Relaxed structures from a DFT study of Ta substituting for Si at the (011) twin boundary in C54 TiSi2

They can include metastable forms and reference structures, such as a clean host or a free molecule. Learned potentials proposed many of the starting structures, and made any amorphous part.

A slab (127 Si, 1 Ta and 64 Ti atoms), relaxed in r2SCAN with the first 40 atoms held:
192
Lattice="9.5577 5.9227 0 -9.5577 5.9227 0 0 0 36.36" pbc="T T F"
Si 0.636 0.672 14.702
Si -5.349 3.63 14.705
Si -0.57 3.63 14.705
Si 4.209 3.63 14.705
Si -4.143 6.595 14.702
Si 0.636 6.595 14.702
Si 5.415 6.595 14.702
Si -0.57 9.553 14.705
Si -2.964 2.669 15.547
Si 1.815 2.669 15.547
Si -6.527 5.633 15.548
Si -1.748 5.633 15.548
Si 3.031 5.633 15.548
Si 7.81 5.633 15.548
Si -2.964 8.592 15.547
Si 1.815 8.592 15.547
Ti -0.604 1.732 16.701
Ti -4.108 4.691 16.7
Ti 0.671 4.692 16.7
Ti 5.45 4.691 16.7
Ti -5.383 7.656 16.701
Ti -0.604 7.655 16.701
Ti 4.175 7.655 16.701
Ti 0.671 10.614 16.7
Si -2.963 2.673 17.856
Si 1.816 2.673 17.856
Si -6.526 5.635 17.856
Si -1.747 5.635 17.856
Si 3.032 5.635 17.856
Si 7.811 5.635 17.856
Si -2.963 8.596 17.856
Si 1.816 8.596 17.856
Si 0.637 0.671 18.694
Si -5.348 3.632 18.695
Si -0.569 3.632 18.695
Si 4.21 3.632 18.695
Si -4.142 6.594 18.694
Si 0.637 6.594 18.694
Si 5.416 6.594 18.694
Si -0.569 9.555 18.695
Si -0.214 3.078 6.498
Si 4.565 3.078 6.498
Si -0.213 9.001 6.498
Si 4.566 9.001 6.499
Si -5.43 5.34 6.906
Si -0.651 5.341 6.906
Si 4.128 5.34 6.906
Si -0.651 11.263 6.906
Ti -2.95 4.286 7.746
Ti 1.829 4.285 7.747
Ti 6.607 4.286 7.747
Ti 1.829 10.208 7.746
Ti -1.768 1.413 7.801
Ti -6.546 7.336 7.801
Ti -1.767 7.336 7.801
Ti 3.011 7.336 7.801
Si -8.889 6.335 8.734
Si -4.11 6.335 8.734
Si 0.668 6.335 8.734
Si 5.447 6.335 8.734
Si -5.333 3.397 8.818
Si -0.554 3.397 8.818
Si 4.225 3.397 8.818
Si -0.554 9.319 8.818
Si -2.967 2.44 9.727
Si 1.812 2.441 9.727
Si -6.502 5.354 9.726
Si -1.723 5.354 9.726
Si 3.056 5.354 9.726
Si 7.835 5.354 9.726
Si -2.967 8.363 9.727
Si 1.812 8.363 9.727
Ti -0.564 1.477 10.704
Ti -4.131 4.471 10.728
Ti 0.648 4.471 10.728
Ti 5.427 4.471 10.728
Ti -5.343 7.4 10.703
Ti -0.564 7.4 10.704
Ti 4.215 7.4 10.704
Ti 0.648 10.394 10.728
Si -1.753 3.527 11.686
Si 3.026 3.527 11.686
Si -7.726 6.507 11.668
Si -2.947 6.507 11.669
Si 1.831 6.507 11.669
Si 6.61 6.507 11.668
Si -1.752 9.45 11.686
Si 3.026 9.45 11.686
Si 0.622 2.517 12.719
Si -5.333 5.481 12.723
Si -0.554 5.48 12.723
Si 4.225 5.481 12.723
Si -4.157 8.44 12.719
Si 0.621 8.44 12.719
Si 5.4 8.44 12.719
Si -0.554 11.403 12.723
Ti -1.749 1.593 13.671
Ti -2.965 4.553 13.672
Ti 1.814 4.553 13.672
Ti 6.593 4.554 13.672
Ti -6.528 7.516 13.67
Ti -1.749 7.516 13.671
Ti 3.03 7.516 13.671
Ti 1.814 10.476 13.672
Ti -1.742 1.593 19.726
Ti -2.967 4.557 19.722
Ti 1.814 4.557 19.731
Ti 6.593 4.558 19.729
Ti -6.523 7.516 19.732
Ti -1.745 7.517 19.727
Ti 3.033 7.518 19.73
Ti 1.811 10.476 19.727
Si 0.627 2.523 20.677
Si -5.335 5.484 20.676
Si -0.557 5.49 20.685
Si 4.225 5.489 20.677
Si 0.617 8.448 20.69
Si -4.154 8.452 20.684
Si 5.402 8.453 20.676
Si -0.55 11.407 20.685
Si -1.753 3.534 21.708
Si 3.027 3.538 21.73
Si -7.739 6.487 21.726
Si -2.96 6.491 21.717
Si 1.822 6.5 21.727
Si 6.602 6.508 21.717
Si -1.755 9.463 21.727
Si 3.021 9.465 21.726
Ti -0.552 1.502 22.673
Ti -4.154 4.457 22.674
Ti 0.631 4.459 22.679
Ti 5.409 4.473 22.68
Ti -5.344 7.408 22.675
Ti -0.561 7.426 22.709
Ti 4.218 7.429 22.674
Ti 0.619 10.372 22.707
Si -2.944 2.435 23.622
Si 1.831 2.418 23.632
Si -6.541 5.366 23.649
Si -1.764 5.351 23.613
Si 3.025 5.386 23.641
Si 7.816 5.401 23.627
Si -2.972 8.337 23.605
Si 1.84 8.333 23.637
Si 0.638 0.448 24.663
Si -5.324 3.435 24.704
Si -0.538 3.444 24.686
Si 4.225 3.429 24.677
Si -4.16 6.379 24.677
Si 0.663 6.379 24.693
Si 5.411 6.427 24.662
Si -0.607 9.356 24.743
Ti -1.739 1.436 25.622
Ti 6.573 4.392 25.575
Ti -1.735 7.224 25.551
Ti -6.511 7.327 25.631
Ti 1.848 4.322 25.66
Ti -2.94 4.355 25.677
Ti 3.034 7.327 25.652
Ti 1.827 10.238 25.666
Si 0.673 2.291 26.636
Si -5.35 5.298 26.638
Si 4.231 5.291 26.625
Si -4.084 8.228 26.618
Si 5.472 8.199 26.648
Si -0.524 11.31 26.632
Si -0.525 5.251 26.659
Si 0.703 8.141 26.749
Si 6.676 6.162 27.514
Si -7.707 6.256 27.546
Ta -1.609 9.127 27.503
Si -1.711 3.267 27.647
Si 3.072 3.252 27.633
Si 1.893 6.201 27.587
Si -2.863 6.302 27.592
Si 3.084 9.177 27.641
Ti -0.561 1.228 28.62
Ti 0.667 4.198 28.592
Ti 5.387 4.222 28.589
Ti -4.147 4.279 28.563
Ti -5.285 7.145 28.64
Ti 4.278 7.113 28.636
Ti 0.679 10.189 28.601
Ti -0.449 7.008 28.794
Si 1.821 2.196 29.49
Si -3.017 2.297 29.477
Si -2.945 8.157 29.51
Si 1.84 8.17 29.512
Si -7.201 5.814 29.823
Si -2.592 5.851 29.911
Si 2.215 5.896 29.9
Si 6.933 5.942 29.854

A slab (127 Si, 1 Ta and 64 Ti atoms), relaxed in r2SCAN with the first 40 atoms held:
192
Lattice="9.5577 5.9227 0 -9.5577 5.9227 0 0 0 36.36" pbc="T T F"
Si 0.636 0.672 14.702
Si -5.349 3.63 14.705
Si -0.57 3.63 14.705
Si 4.209 3.63 14.705
Si -4.143 6.595 14.702
Si 0.636 6.595 14.702
Si 5.415 6.595 14.702
Si -0.57 9.553 14.705
Si -2.964 2.669 15.547
Si 1.815 2.669 15.547
Si -6.527 5.633 15.548
Si -1.748 5.633 15.548
Si 3.031 5.633 15.548
Si 7.81 5.633 15.548
Si -2.964 8.592 15.547
Si 1.815 8.592 15.547
Ti -0.604 1.732 16.701
Ti -4.108 4.691 16.7
Ti 0.671 4.692 16.7
Ti 5.45 4.691 16.7
Ti -5.383 7.656 16.701
Ti -0.604 7.655 16.701
Ti 4.175 7.655 16.701
Ti 0.671 10.614 16.7
Si -2.963 2.673 17.856
Si 1.816 2.673 17.856
Si -6.526 5.635 17.856
Si -1.747 5.635 17.856
Si 3.032 5.635 17.856
Si 7.811 5.635 17.856
Si -2.963 8.596 17.856
Si 1.816 8.596 17.856
Si 0.637 0.671 18.694
Si -5.348 3.632 18.695
Si -0.569 3.632 18.695
Si 4.21 3.632 18.695
Si -4.142 6.594 18.694
Si 0.637 6.594 18.694
Si 5.416 6.594 18.694
Si -0.569 9.555 18.695
Si -0.215 3.078 6.498
Si 4.565 3.078 6.498
Si -0.212 9 6.498
Si 4.566 9 6.499
Si -5.43 5.34 6.906
Si -0.651 5.341 6.905
Si 4.128 5.34 6.906
Si -0.651 11.262 6.906
Ti -2.95 4.286 7.746
Ti 1.828 4.286 7.746
Ti 6.607 4.286 7.747
Ti 1.829 10.209 7.747
Ti -1.768 1.413 7.801
Ti -6.546 7.336 7.801
Ti -1.768 7.336 7.801
Ti 3.011 7.336 7.801
Si -8.889 6.335 8.734
Si -4.11 6.335 8.734
Si 0.668 6.335 8.734
Si 5.447 6.335 8.734
Si -5.333 3.396 8.818
Si -0.554 3.397 8.818
Si 4.225 3.397 8.818
Si -0.554 9.319 8.818
Si -2.967 2.441 9.727
Si 1.812 2.441 9.727
Si -6.502 5.354 9.726
Si -1.723 5.354 9.725
Si 3.056 5.354 9.725
Si 7.835 5.354 9.725
Si -2.967 8.363 9.727
Si 1.812 8.363 9.727
Ti -0.564 1.477 10.703
Ti -4.131 4.471 10.728
Ti 0.648 4.471 10.728
Ti 5.426 4.471 10.728
Ti -5.343 7.4 10.703
Ti -0.564 7.4 10.703
Ti 4.215 7.4 10.704
Ti 0.648 10.394 10.728
Si -1.752 3.527 11.686
Si 3.026 3.527 11.686
Si -7.726 6.507 11.668
Si -2.947 6.507 11.668
Si 1.831 6.507 11.668
Si 6.61 6.507 11.668
Si -1.753 9.45 11.686
Si 3.026 9.45 11.686
Si 0.622 2.517 12.719
Si -5.333 5.481 12.723
Si -0.554 5.48 12.723
Si 4.225 5.48 12.723
Si -4.157 8.44 12.718
Si 0.622 8.44 12.719
Si 5.4 8.44 12.719
Si -0.554 11.403 12.723
Ti -1.749 1.593 13.671
Ti -2.965 4.554 13.672
Ti 1.814 4.554 13.672
Ti 6.593 4.554 13.672
Ti -6.528 7.516 13.67
Ti -1.749 7.516 13.671
Ti 3.03 7.516 13.67
Ti 1.814 10.476 13.672
Ti -1.745 1.596 19.731
Ti -2.965 4.557 19.729
Ti 1.812 4.555 19.726
Ti 6.593 4.554 19.728
Ti -6.524 7.518 19.729
Ti -1.745 7.519 19.73
Ti 3.033 7.519 19.729
Ti 1.812 10.478 19.727
Si 0.622 2.53 20.685
Si -5.334 5.489 20.68
Si -0.555 5.488 20.681
Si 4.224 5.49 20.68
Si -4.155 8.448 20.68
Si 0.622 8.449 20.683
Si 5.403 8.452 20.681
Si -0.556 11.409 20.681
Si 3.023 3.54 21.723
Si -1.76 3.55 21.731
Si -7.738 6.497 21.717
Si -2.954 6.5 21.726
Si 1.821 6.503 21.724
Si 6.597 6.501 21.726
Si -1.756 9.458 21.732
Si 3.022 9.466 21.724
Ti -0.572 1.498 22.674
Ti -4.154 4.467 22.682
Ti 0.626 4.472 22.689
Ti 5.409 4.45 22.674
Ti -5.339 7.421 22.678
Ti -0.566 7.407 22.682
Ti 4.213 7.416 22.667
Ti 0.625 10.38 22.68
Si -2.966 2.428 23.633
Si 1.822 2.429 23.631
Si -6.539 5.396 23.634
Si 3.028 5.373 23.629
Si 7.8 5.375 23.638
Si -2.956 8.323 23.645
Si 1.812 8.337 23.622
Si -1.774 5.381 23.662
Si -5.365 3.434 24.643
Si 5.401 6.359 24.647
Si 0.625 0.469 24.652
Si -0.551 3.431 24.679
Si 4.238 3.425 24.684
Si -4.16 6.388 24.696
Si 0.615 6.385 24.689
Si -0.574 9.318 24.674
Ti -1.752 1.426 25.624
Ti 6.598 4.338 25.641
Ti 1.83 4.352 25.64
Ti -6.523 7.322 25.622
Ti 3.011 7.348 25.625
Ti 1.811 10.293 25.619
Ti -2.959 4.371 25.71
Ti -1.768 7.298 25.681
Si 5.354 8.195 26.519
Si 0.643 2.293 26.582
Si 4.198 5.308 26.614
Si -4.129 8.215 26.639
Si -0.594 11.221 26.567
Si -0.551 5.334 26.741
Si 0.629 8.272 26.651
Si -5.359 5.312 26.762
Si -7.697 6.277 27.544
Si 1.808 6.25 27.499
Si 6.551 6.279 27.464
Si -1.559 3.336 27.604
Si 3.105 3.355 27.567
Si -1.738 9.25 27.643
Si 2.98 9.213 27.571
Si -2.956 6.244 27.743
Ti -3.909 3.921 28.529
Ti 0.818 4.142 28.538
Ti -0.642 1.213 28.575
Ti 5.445 4.275 28.581
Ti 4.108 7.201 28.577
Ti -5.4 7.278 28.647
Ti 0.577 10.297 28.597
Ti -0.495 7.268 28.703
Ta -6.233 4.786 29.649
Si 7.76 4.83 29.607
Si -2.916 8.147 29.599
Si 6.405 6.772 29.743
Si 1.914 8.45 29.719
Si 1.888 6.124 29.846
Si -7.932 6.7 29.84
Si -3.787 5.907 30.073

A slab (128 Si and 64 Ti atoms), relaxed in r2SCAN with the first 40 atoms held:
192
Lattice="9.5577 5.9227 0 -9.5577 5.9227 0 0 0 36.36" pbc="T T F"
Si 0.636 0.672 14.702
Si -5.349 3.63 14.705
Si -0.57 3.63 14.705
Si 4.209 3.63 14.705
Si -4.143 6.595 14.702
Si 0.636 6.595 14.702
Si 5.415 6.595 14.702
Si -0.57 9.553 14.705
Si -2.964 2.669 15.547
Si 1.815 2.669 15.547
Si -6.527 5.633 15.548
Si -1.748 5.633 15.548
Si 3.031 5.633 15.548
Si 7.81 5.633 15.548
Si -2.964 8.592 15.547
Si 1.815 8.592 15.547
Ti -0.604 1.732 16.701
Ti -4.108 4.691 16.7
Ti 0.671 4.692 16.7
Ti 5.45 4.691 16.7
Ti -5.383 7.656 16.701
Ti -0.604 7.655 16.701
Ti 4.175 7.655 16.701
Ti 0.671 10.614 16.7
Si -2.963 2.673 17.856
Si 1.816 2.673 17.856
Si -6.526 5.635 17.856
Si -1.747 5.635 17.856
Si 3.032 5.635 17.856
Si 7.811 5.635 17.856
Si -2.963 8.596 17.856
Si 1.816 8.596 17.856
Si 0.637 0.671 18.694
Si -5.348 3.632 18.695
Si -0.569 3.632 18.695
Si 4.21 3.632 18.695
Si -4.142 6.594 18.694
Si 0.637 6.594 18.694
Si 5.416 6.594 18.694
Si -0.569 9.555 18.695
Si -0.214 3.078 6.498
Si 4.564 3.079 6.498
Si -0.213 9.001 6.498
Si 4.566 9 6.498
Si -5.43 5.34 6.906
Si -0.652 5.341 6.906
Si 4.127 5.341 6.906
Si -0.652 11.263 6.906
Ti -2.951 4.286 7.746
Ti 1.828 4.286 7.746
Ti 6.607 4.286 7.747
Ti 1.828 10.209 7.747
Ti -1.768 1.414 7.801
Ti -6.547 7.336 7.801
Ti -1.768 7.336 7.801
Ti 3.01 7.337 7.801
Si -8.89 6.335 8.734
Si -4.111 6.335 8.734
Si 0.668 6.335 8.734
Si 5.447 6.335 8.734
Si -5.333 3.397 8.818
Si -0.554 3.397 8.818
Si 4.225 3.397 8.818
Si -0.554 9.319 8.818
Si -2.967 2.441 9.727
Si 1.812 2.441 9.727
Si -6.502 5.354 9.726
Si -1.724 5.354 9.725
Si 3.055 5.354 9.725
Si 7.834 5.354 9.725
Si -2.967 8.364 9.727
Si 1.812 8.364 9.727
Ti -0.564 1.477 10.703
Ti -4.131 4.471 10.728
Ti 0.647 4.471 10.728
Ti 5.426 4.471 10.728
Ti -5.343 7.4 10.703
Ti -0.564 7.4 10.703
Ti 4.214 7.4 10.704
Ti 0.647 10.394 10.728
Si -1.753 3.527 11.686
Si 3.026 3.527 11.686
Si -7.727 6.507 11.668
Si -2.948 6.507 11.668
Si 1.831 6.507 11.668
Si 6.61 6.507 11.668
Si -1.753 9.45 11.686
Si 3.026 9.45 11.686
Si 0.621 2.518 12.719
Si -5.333 5.481 12.723
Si -0.554 5.481 12.723
Si 4.225 5.48 12.723
Si -4.158 8.441 12.718
Si 0.621 8.441 12.718
Si 5.4 8.44 12.719
Si -0.554 11.403 12.723
Ti -1.749 1.593 13.67
Ti -2.965 4.554 13.672
Ti 1.814 4.554 13.672
Ti 6.593 4.554 13.672
Ti -6.528 7.516 13.671
Ti -1.749 7.516 13.67
Ti 3.03 7.516 13.67
Ti 1.814 10.476 13.672
Ti -1.745 1.595 19.729
Ti -2.966 4.556 19.728
Ti 1.813 4.556 19.727
Ti 6.591 4.555 19.727
Ti -6.523 7.517 19.728
Ti -1.745 7.518 19.729
Ti 3.033 7.518 19.73
Ti 1.813 10.478 19.729
Si 0.626 2.529 20.681
Si -5.334 5.488 20.682
Si -0.555 5.489 20.683
Si 4.224 5.489 20.683
Si -4.155 8.45 20.681
Si 0.622 8.449 20.683
Si 5.403 8.45 20.683
Si -0.556 11.411 20.681
Si -1.757 3.542 21.724
Si 3.025 3.539 21.722
Si -7.735 6.499 21.72
Si -2.953 6.499 21.725
Si 1.824 6.5 21.727
Si 6.6 6.501 21.725
Si -1.755 9.461 21.727
Si 3.023 9.462 21.725
Ti -0.565 1.499 22.672
Ti -4.151 4.461 22.681
Ti 0.63 4.463 22.683
Ti 5.412 4.458 22.679
Ti -5.34 7.42 22.68
Ti -0.561 7.414 22.683
Ti 4.216 7.417 22.68
Ti 0.629 10.38 22.676
Si -2.961 2.426 23.637
Si 1.823 2.427 23.635
Si -6.536 5.385 23.636
Si -1.758 5.378 23.639
Si 3.024 5.373 23.636
Si 7.803 5.385 23.639
Si -2.95 8.34 23.64
Si 1.819 8.339 23.634
Si 0.628 0.466 24.655
Si -5.342 3.422 24.666
Si -0.556 3.435 24.672
Si 4.24 3.428 24.681
Si -4.14 6.379 24.669
Si 0.624 6.376 24.69
Si 5.403 6.379 24.67
Si -0.562 9.342 24.672
Ti -1.754 1.43 25.628
Ti 6.603 4.353 25.645
Ti -6.511 7.337 25.613
Ti -1.739 7.315 25.636
Ti 3.016 7.333 25.633
Ti 1.819 10.29 25.642
Ti 1.829 4.337 25.655
Ti -2.946 4.353 25.665
Si 0.602 2.314 26.62
Si -5.331 5.317 26.62
Si 4.175 5.274 26.613
Si -0.585 11.221 26.564
Si -0.567 5.28 26.704
Si -4.125 8.238 26.657
Si 0.636 8.258 26.655
Si 5.386 8.272 26.65
Si -2.933 6.243 27.547
Si 1.782 6.239 27.52
Si -7.748 6.316 27.475
Si 6.523 6.305 27.459
Si 3.096 3.284 27.625
Si -1.74 9.232 27.634
Si 3.031 9.252 27.627
Si -1.699 3.321 27.671
Ti -0.664 1.175 28.593
Ti 0.751 4.142 28.558
Ti -4.176 4.264 28.603
Ti 5.417 4.298 28.571
Ti 4.114 7.148 28.566
Ti 0.609 10.296 28.601
Ti -5.313 7.126 28.677
Ti -0.551 7.199 28.656
Si 1.857 8.322 29.542
Si -2.921 8.278 29.567
Si -6.531 4.681 29.706
Si -1.766 10.576 29.7
Si -2.608 5.955 29.845
Si 2.021 6.012 29.849
Si 6.427 6.583 29.774
Si -7.828 6.707 29.772
